Relaxed crystal structures

Mo3Bi2 (I4/mmm), relaxed in r2SCAN:
{"group": "I4/mmm", "cell": {"a": 3.354, "c": 19.683}, "sites": [["Mo", "2a", 0, 0, 0], ["Mo", "4e", 0, 0, 0.4318], ["Bi", "4e", 0, 0, 0.1616]]}

Rh3Bi2 (R-3m), relaxed in r2SCAN:
{"group": "R-3m", "cell": {"a": 5.715, "c": 20.66}, "sites": [["Rh", "18h", 0.1713, 0.8287, 0.2282], ["Bi", "6c", 0, 0, 0.1184], ["Bi", "6c", 0, 0, 0.3297]]}
